Relaxed surfaces of Sc6GeSe5 (C2/m)

Miller indices refer to the conventional cell with roughly a = 6.6 Å, b = 11.5 Å, c = 6.6 Å, beta = 109.4°. A slab's termination, or an adsorbate's site, needn't be the most stable one. Unless it was free, the lattice is the bulk crystal's, which may come from another functional.

A (10-1) slab (4 Ge, 24 Sc and 20 Se atoms), relaxed in PBEsol:
48
Lattice="7.6497 0 0 0 11.4773 0 0 0 23.159" pbc="T T F"
Se 1.927 1.927 7.338
Se 5.724 1.896 7.35
Ge 5.746 5.739 7.336
Se 1.927 9.55 7.338
Se 5.724 9.582 7.35
Se 1.909 5.739 7.411
Sc 0.008 0 7.748
Sc 3.885 3.893 7.723
Sc 7.595 3.869 7.733
Sc 3.885 7.584 7.723
Sc 7.595 7.609 7.733
Sc 3.816 0 7.787
Sc 1.872 1.847 10.136
Sc 5.775 1.866 10.137
Sc 5.741 5.739 10.098
Sc 1.872 9.63 10.136
Sc 5.775 9.612 10.137
Sc 1.912 5.739 10.211
Ge 7.643 0 10.295
Se 0.006 3.822 10.319
Se 3.82 3.795 10.304
Se 0.006 7.655 10.319
Se 3.82 7.682 10.304
Se 3.83 0 10.365
Se 1.907 1.917 12.84
Se 5.733 5.739 12.794
Se 1.907 9.561 12.84
Sc 0.001 0 12.948
Se 5.743 1.943 12.855
Ge 1.919 5.739 12.864
Se 5.743 9.534 12.855
Sc 0.041 3.891 13.023
Sc 3.787 3.873 13.022
Sc 0.041 7.586 13.023
Sc 3.787 7.604 13.022
Sc 3.822 0 13.061
Sc 5.678 1.846 15.436
Sc 1.968 1.87 15.426
Sc 1.905 5.739 15.411
Sc 5.746 5.739 15.372
Sc 1.968 9.607 15.426
Sc 5.678 9.632 15.436
Se 0.004 0 15.748
Ge 3.817 0 15.823
Se 3.839 3.843 15.809
Se 7.636 3.812 15.821
Se 3.839 7.634 15.809
Se 7.636 7.666 15.821

A (131) slab (4 Ge, 24 Sc and 20 Se atoms), relaxed in PBEsol:
48
Lattice="8.5531 0 0 3.4183 10.2614 0 0 0 23.1648" pbc="T T F"
Ge 5.132 6.839 7.336
Se 8.54 0.006 7.363
Se 3.437 1.705 7.355
Se 6.832 3.405 7.364
Se 10.239 5.134 7.366
Se 8.576 8.562 7.4
Sc 4.287 4.355 7.743
Sc 7.622 6.012 7.734
Sc 2.646 7.663 7.723
Sc 5.959 9.331 7.732
Sc 5.992 0.854 7.773
Sc 0.858 2.567 7.75
Sc 5.133 6.838 10.094
Sc 8.565 0.056 10.158
Sc 3.363 1.733 10.155
Sc 6.897 3.401 10.157
Sc 1.702 5.068 10.162
Sc 8.538 8.553 10.217
Se 5.961 0.859 10.328
Ge 0.854 2.566 10.294
Se 4.301 4.27 10.344
Se 7.703 5.986 10.315
Se 11.11 7.696 10.301
Se 5.98 9.406 10.315
Se 5.1 6.847 12.821
Se 3.441 10.258 12.837
Se 3.422 1.71 12.85
Sc 0.864 2.564 12.948
Se 6.845 3.421 12.864
Se 10.252 5.131 12.85
Ge 8.547 8.551 12.871
Sc 5.972 0.799 13.007
Sc 7.7 6.049 13.003
Sc 11.058 7.715 13.008
Sc 6.038 9.384 13.01
Sc 4.268 4.278 13.07
Sc 8.545 0.001 15.392
Sc 3.443 1.786 15.432
Sc 6.756 3.453 15.442
Sc 1.78 5.104 15.431
Sc 5.115 6.761 15.422
Sc 8.544 8.55 15.415
Se 5.997 0.849 15.802
Se 9.379 2.555 15.764
Ge 4.27 4.278 15.829
Se 7.716 5.982 15.799
Se 2.569 7.711 15.801
Se 5.965 9.412 15.81
